Relaxed structures: Cmcm ZrSi2(001) on P42/mnm MoO2(101)

3 cells of ZrSi2(001) on 3 of MoO2(101), with [1-10] along [1-1-1]; the film is strained by +3.9% and −2.7% in the plane and −0.4% along its normal. The learned potential PET-MAD placed the film on the substrate, for up to three pairs of terminations. DFT then relaxed up to 6 Å on each side of the interface, with the rest of the substrate held and the rest of the film rigid, and the same atoms of each slab alone.

The interface (30 Mo, 60 O, 42 Si and 21 Zr atoms), relaxed in r2SCAN+rVV10:
153
Lattice="4.912 5.6079 0 -9.8239 5.6079 0 0 0 38.4" pbc="T T F"
O 1.121 1.42 7.418
O -3.574 4.228 7.42
O 1.338 4.228 7.42
O -3.79 7.028 7.418
O 1.121 7.028 7.418
O -3.574 9.836 7.42
Mo -2.611 2.648 8.157
Mo 2.301 2.648 8.157
Mo -4.751 5.453 8.157
Mo 0.161 5.453 8.157
Mo -2.611 8.256 8.157
Mo -4.751 11.061 8.157
O -1.356 1.129 8.617
O -6.011 3.932 8.616
O -1.099 3.932 8.616
O -6.268 6.737 8.617
O -1.356 6.737 8.617
O -6.011 9.54 8.616
O -3.536 3.062 9.768
O 1.376 3.062 9.768
O -8.743 5.865 9.77
O -3.831 5.866 9.77
O 1.081 5.866 9.77
O -3.536 8.67 9.768
Mo -2.392 1.494 10.33
Mo -4.974 4.297 10.327
Mo -0.062 4.297 10.327
Mo -7.304 7.102 10.33
Mo -2.392 7.102 10.33
Mo -4.974 9.905 10.327
O -0.988 2.633 11.088
O -6.377 5.438 11.089
O -1.465 5.438 11.089
O 3.447 5.438 11.089
O -5.9 8.241 11.088
O -0.988 8.241 11.088
O -3.927 4.268 12.118
O 0.985 4.268 12.118
O -8.349 7.075 12.117
O -3.437 7.076 12.117
O 1.475 7.076 12.117
O -3.927 9.876 12.118
Mo 0 2.611 12.862
Mo -7.368 5.415 12.862
Mo -2.456 5.415 12.862
Mo 2.456 5.415 12.862
Mo -4.912 8.219 12.862
Mo 0 8.219 12.862
O -1.085 1.04 13.415
O -6.312 3.831 13.422
O -1.386 3.844 13.418
O -5.972 6.634 13.447
O -1.072 6.642 13.425
O -6.313 9.436 13.441
O 1.045 3.038 14.518
O -3.852 3.067 14.497
O -8.444 5.845 14.477
O 1.417 5.835 14.504
O -3.501 5.86 14.519
O -3.865 8.641 14.517
Mo -7.344 4.298 15.034
Mo 0.001 7.076 15.043
Mo -0.08 1.476 15.055
Mo 2.512 4.248 15.079
Mo -2.408 4.281 15.061
Mo -4.96 7.057 15.075
O -1.502 2.635 15.835
O -5.85 5.328 15.792
O -0.929 5.394 15.792
O 3.932 5.375 15.774
O -6.406 8.17 15.859
O -1.497 8.199 15.873
O 0.938 1.415 16.789
O 0.976 7.167 16.819
O -3.342 4.311 16.869
O -3.402 9.909 16.852
O 1.522 4.174 16.994
O -3.967 7.024 17.018
Mo 0.249 5.434 17.494
Mo -2.588 8.227 17.501
Mo -4.839 5.207 17.695
Mo -7.46 7.871 17.707
Mo -4.889 10.972 17.688
Mo -2.506 2.6 17.771
O -1.331 1.081 18.037
O -6.446 6.343 18.059
O -1.345 6.633 18.061
O -5.921 9.239 18.226
O -1.007 4.011 18.324
O -6.15 3.74 18.512
Si -2.093 6.763 19.55
Zr -7.436 5.306 19.753
Si 1.233 6.052 19.81
Si -5.236 9.655 19.766
Zr -4.444 3.317 19.885
Si -1.696 4.141 19.889
Si -4.47 6.099 19.954
Zr -0.904 1.294 20.052
Si 1.653 2.5 20.08
Si -0.028 3.388 21.685
Si -6.586 7.124 21.717
Si 1.891 7.293 21.728
Zr -3.972 8.062 21.719
Si -1.421 9.153 21.709
Zr 2.601 4.38 21.784
Si -9.411 5.402 21.764
Zr -0.749 6.17 21.79
Si -3.344 5.151 21.851
Zr -0.969 1.435 23.575
Si 1.658 2.402 23.561
Zr -4.282 3.284 23.599
Si -1.645 4.228 23.585
Zr -7.503 5.169 23.621
Si 1.269 5.931 23.591
Si -4.912 6.123 23.562
Si -2.01 7.805 23.57
Si -5.248 9.653 23.577
Si -2.962 1.713 25.422
Si -0.042 3.368 25.421
Si -6.237 3.582 25.422
Zr 2.562 4.312 25.422
Si -3.317 5.237 25.421
Si -9.512 5.451 25.422
Zr -0.712 6.181 25.422
Si -6.592 7.106 25.421
Zr -3.987 8.05 25.422
Zr -0.967 1.452 27.223
Si 1.644 2.4 27.208
Zr -4.242 3.322 27.223
Si -1.63 4.269 27.208
Zr -7.516 5.191 27.223
Si -4.905 6.138 27.208
Si 1.265 5.898 27.252
Si -2.009 7.768 27.252
Si -5.284 9.637 27.252
Si -0.035 3.354 29.096
Zr 2.565 4.336 29.124
Si -3.31 5.223 29.096
Zr -0.709 6.206 29.124
Si -6.585 7.093 29.096
Si 1.935 7.304 29.059
Zr -3.984 8.075 29.124
Si -1.34 9.174 29.059
Si -4.614 11.043 29.059
Si 1.596 2.31 30.723
Si -1.679 4.179 30.723
Si -4.953 6.049 30.723
Zr -1.001 1.427 30.817
Zr -4.276 3.296 30.817
Zr -7.55 5.165 30.817
Si 1.33 6.175 31.039
Si -1.945 8.044 31.039
Si -5.219 9.914 31.039

The strained slab of Cmcm ZrSi2(001) alone (42 Si and 21 Zr atoms), relaxed in r2SCAN+rVV10:
63
Lattice="4.912 5.6079 0 -9.8239 5.6079 0 0 0 25.6" pbc="T T F"
Si 1.368 6.146 7.194
Si -1.907 8.015 7.194
Si -5.181 9.885 7.194
Zr -0.962 1.396 7.371
Si 1.647 2.328 7.421
Zr -4.237 3.265 7.371
Si -1.627 4.198 7.421
Zr -7.511 5.135 7.371
Si -4.902 6.067 7.421
Si -2.918 1.716 9.139
Si 0.012 3.345 9.054
Si -6.192 3.586 9.139
Zr 2.601 4.345 9.08
Si -3.262 5.215 9.054
Si -9.467 5.455 9.139
Zr -0.674 6.215 9.08
Si -6.537 7.084 9.054
Zr -3.948 8.084 9.08
Si 1.298 5.92 10.947
Si -1.976 7.789 10.947
Si -5.251 9.658 10.947
Zr -0.948 1.432 10.975
Si 1.663 2.391 10.951
Zr -4.223 3.301 10.975
Si -1.612 4.26 10.951
Zr -7.497 5.171 10.975
Si -4.887 6.13 10.951
Si -2.935 1.707 12.801
Si -0.015 3.362 12.8
Si -6.209 3.576 12.801
Zr 2.59 4.306 12.801
Si -3.289 5.231 12.8
Si -9.484 5.445 12.801
Zr -0.685 6.175 12.801
Si -6.564 7.1 12.8
Zr -3.959 8.044 12.801
Zr -0.939 1.446 14.602
Si 1.672 2.394 14.587
Zr -4.214 3.316 14.602
Si -1.603 4.263 14.587
Zr -7.489 5.185 14.602
Si 1.293 5.892 14.631
Si -4.877 6.133 14.587
Si -1.982 7.762 14.631
Si -5.257 9.631 14.631
Si -2.949 1.69 16.438
Si -6.224 3.56 16.438
Si -9.499 5.429 16.438
Si -0.008 3.348 16.475
Zr 2.593 4.33 16.503
Si -3.282 5.217 16.475
Zr -0.682 6.199 16.503
Si -6.557 7.087 16.475
Zr -3.956 8.069 16.503
Si 1.623 2.304 18.102
Si -1.651 4.173 18.102
Si -4.926 6.043 18.102
Zr -0.973 1.421 18.196
Zr -4.248 3.29 18.196
Zr -7.522 5.16 18.196
Si 1.357 6.169 18.418
Si -1.917 8.038 18.418
Si -5.192 9.908 18.418
